Relaxed structures from a DFT study of the etch step (*Si)GeF3 + F(g) → *Si• + GeF4(g) (F• breaking the last Ge-Si back bond, from the Ge side) on Si(111), with one H on each top Si atom

They can include metastable forms and reference structures, such as a clean host or a free molecule. Learned potentials proposed many of the starting structures, and made any amorphous part.

A slab (F3GeH17Si54), relaxed in r2SCAN+rVV10 with the first 27 atoms held:
75
Lattice="11.531 0 0 -5.7655 9.9861 0 0 0 30" pbc="T T F"
H 1.922 1.11 6
H 5.765 1.11 6
H 9.609 1.11 6
H 0 4.438 6
H 3.844 4.438 6
H 7.687 4.438 6
H -1.922 7.767 6
H 1.922 7.767 6
H 5.766 7.767 6
Si 1.922 1.11 7.496
Si 5.765 1.11 7.496
Si 9.609 1.11 7.496
Si 0 4.438 7.496
Si 3.844 4.438 7.496
Si 7.687 4.438 7.496
Si -1.922 7.767 7.496
Si 1.922 7.767 7.496
Si 5.766 7.767 7.496
Si 0 0 8.28
Si 3.844 0 8.28
Si 7.687 0 8.28
Si -1.922 3.329 8.28
Si 1.922 3.329 8.28
Si 5.766 3.329 8.28
Si -3.844 6.657 8.28
Si 0 6.657 8.28
Si 3.844 6.657 8.28
Si 7.689 0 10.631
Si -1.92 3.327 10.63
Si 1.92 3.325 10.63
Si 5.77 3.327 10.63
Si -3.837 6.66 10.627
Si -0.004 6.66 10.626
Si 3.845 6.661 10.63
Si -1.922 9.98 10.627
Si 5.765 9.985 10.63
Si 0 2.218 11.422
Si 3.845 2.213 11.406
Si 7.69 2.217 11.423
Si -1.92 5.545 11.419
Si 1.919 5.55 11.406
Si 5.772 5.549 11.407
Si -3.844 8.876 11.42
Si 0.002 8.877 11.417
Si 3.845 8.878 11.423
Si 0.002 2.216 13.775
Si 3.845 2.184 13.759
Si 7.691 2.218 13.775
Si -1.919 5.548 13.771
Si 1.894 5.566 13.756
Si 5.798 5.564 13.757
Si -3.842 8.874 13.771
Si 0.001 8.876 13.768
Si 3.844 8.876 13.777
Si 3.845 4.438 14.402
Si 1.917 1.104 14.547
Si 5.775 1.105 14.545
Si 9.612 1.109 14.542
Si -0.004 4.431 14.545
Si 7.697 4.433 14.546
Si -1.919 7.766 14.536
Si 1.922 7.775 14.546
Si 5.767 7.773 14.546
H 1.934 1.104 16.039
H 5.76 1.105 16.037
H 9.613 1.11 16.036
H 0.009 4.446 16.038
H 7.692 4.445 16.039
H -1.916 7.766 16.03
H 1.913 7.756 16.038
H 5.773 7.757 16.038
Ge 3.848 4.431 16.767
F 2.55 3.551 17.485
F 5.262 3.738 17.472
F 3.745 5.991 17.494

A slab (F4GeH17Si54), relaxed in r2SCAN+rVV10 with the first 27 atoms held:
76
Lattice="11.531 0 0 -5.7655 9.9861 0 0 0 30" pbc="T T F"
H 1.922 1.11 6
H 5.765 1.11 6
H 9.609 1.11 6
H 0 4.438 6
H 3.844 4.438 6
H 7.687 4.438 6
H -1.922 7.767 6
H 1.922 7.767 6
H 5.766 7.767 6
Si 1.922 1.11 7.496
Si 5.765 1.11 7.496
Si 9.609 1.11 7.496
Si 0 4.438 7.496
Si 3.844 4.438 7.496
Si 7.687 4.438 7.496
Si -1.922 7.767 7.496
Si 1.922 7.767 7.496
Si 5.766 7.767 7.496
Si 0 0 8.28
Si 3.844 0 8.28
Si 7.687 0 8.28
Si -1.922 3.329 8.28
Si 1.922 3.329 8.28
Si 5.766 3.329 8.28
Si -3.844 6.657 8.28
Si 0 6.657 8.28
Si 3.844 6.657 8.28
Si -1.915 3.321 10.631
Si 1.931 3.326 10.631
Si 5.77 3.326 10.631
Si -3.838 6.653 10.619
Si 0.008 6.653 10.62
Si 3.85 6.651 10.631
Si -5.763 9.985 10.631
Si -1.915 9.983 10.619
Si 1.932 9.984 10.631
Si 0.001 2.222 11.444
Si 3.841 2.213 11.436
Si 7.683 2.222 11.443
Si -1.924 5.551 11.418
Si 1.913 5.553 11.436
Si 5.77 5.553 11.436
Si -3.845 8.878 11.417
Si -0.003 8.877 11.418
Si 3.841 8.874 11.445
Si 0.019 2.217 13.797
Si 3.857 2.228 13.778
Si 7.693 2.216 13.796
Si -1.909 5.534 13.758
Si 1.949 5.532 13.778
Si 5.764 5.532 13.778
Si -3.838 8.873 13.757
Si 0.018 8.873 13.758
Si 3.855 8.861 13.798
Si -1.921 7.767 14.522
Si 1.934 1.107 14.565
Si 5.756 1.105 14.564
Si 9.611 1.109 14.56
Si 3.844 4.438 14.578
Si 7.686 4.449 14.564
Si 0.004 4.45 14.564
Si 1.913 7.758 14.564
Si 5.774 7.758 14.566
H -1.922 7.768 16.015
H 1.93 1.052 16.051
H 5.758 1.053 16.051
H 9.609 1.11 16.051
H -0.045 4.474 16.051
H 7.733 4.473 16.051
H 1.867 7.789 16.051
H 5.822 7.79 16.052
F 2.303 3.547 16.929
F 5.384 3.55 16.939
F 3.849 6.229 16.912
Ge 3.843 4.445 17.012
F 3.835 4.463 18.733

A slab (H17Si54, net moment 1 μB), relaxed in r2SCAN+rVV10 with the first 27 atoms held:
71
Lattice="11.531 0 0 -5.7655 9.9861 0 0 0 30" pbc="T T F"
H 1.922 1.11 6
H 5.765 1.11 6
H 9.609 1.11 6
H 0 4.438 6
H 3.844 4.438 6
H 7.687 4.438 6
H -1.922 7.767 6
H 1.922 7.767 6
H 5.766 7.767 6
Si 1.922 1.11 7.496
Si 5.765 1.11 7.496
Si 9.609 1.11 7.496
Si 0 4.438 7.496
Si 3.844 4.438 7.496
Si 7.687 4.438 7.496
Si -1.922 7.767 7.496
Si 1.922 7.767 7.496
Si 5.766 7.767 7.496
Si 0 0 8.28
Si 3.844 0 8.28
Si 7.687 0 8.28
Si -1.922 3.329 8.28
Si 1.922 3.329 8.28
Si 5.766 3.329 8.28
Si -3.844 6.657 8.28
Si 0 6.657 8.28
Si 3.844 6.657 8.28
Si 0 0 10.629
Si 7.688 0 10.629
Si -1.921 3.328 10.629
Si 1.923 3.329 10.632
Si 5.765 3.329 10.632
Si -3.841 6.659 10.627
Si -0.002 6.659 10.627
Si 3.844 6.656 10.632
Si -1.922 9.984 10.627
Si 0.001 2.219 11.416
Si 3.844 2.215 11.416
Si 7.688 2.219 11.416
Si -1.921 5.548 11.414
Si 1.919 5.549 11.416
Si 5.77 5.549 11.416
Si -3.843 8.876 11.414
Si 0.001 8.876 11.414
Si 3.845 8.876 11.416
Si 0.001 2.218 13.768
Si 3.845 2.213 13.774
Si 7.689 2.218 13.767
Si -1.921 5.547 13.765
Si 5.772 5.55 13.774
Si 1.918 5.55 13.774
Si -3.843 8.876 13.765
Si 0.001 8.876 13.765
Si 3.845 8.876 13.768
Si 1.921 1.107 14.533
Si 5.77 1.107 14.532
Si 9.611 1.109 14.529
Si -0.002 4.436 14.532
Si 3.845 4.438 14.46
Si 7.692 4.436 14.532
Si -1.92 7.766 14.528
Si 1.923 7.77 14.532
Si 5.767 7.769 14.533
H 1.918 1.102 16.028
H 5.773 1.102 16.028
H 9.611 1.109 16.025
H -0.007 4.436 16.028
H 7.698 4.435 16.028
H -1.92 7.766 16.023
H 1.921 7.774 16.028
H 5.77 7.774 16.028
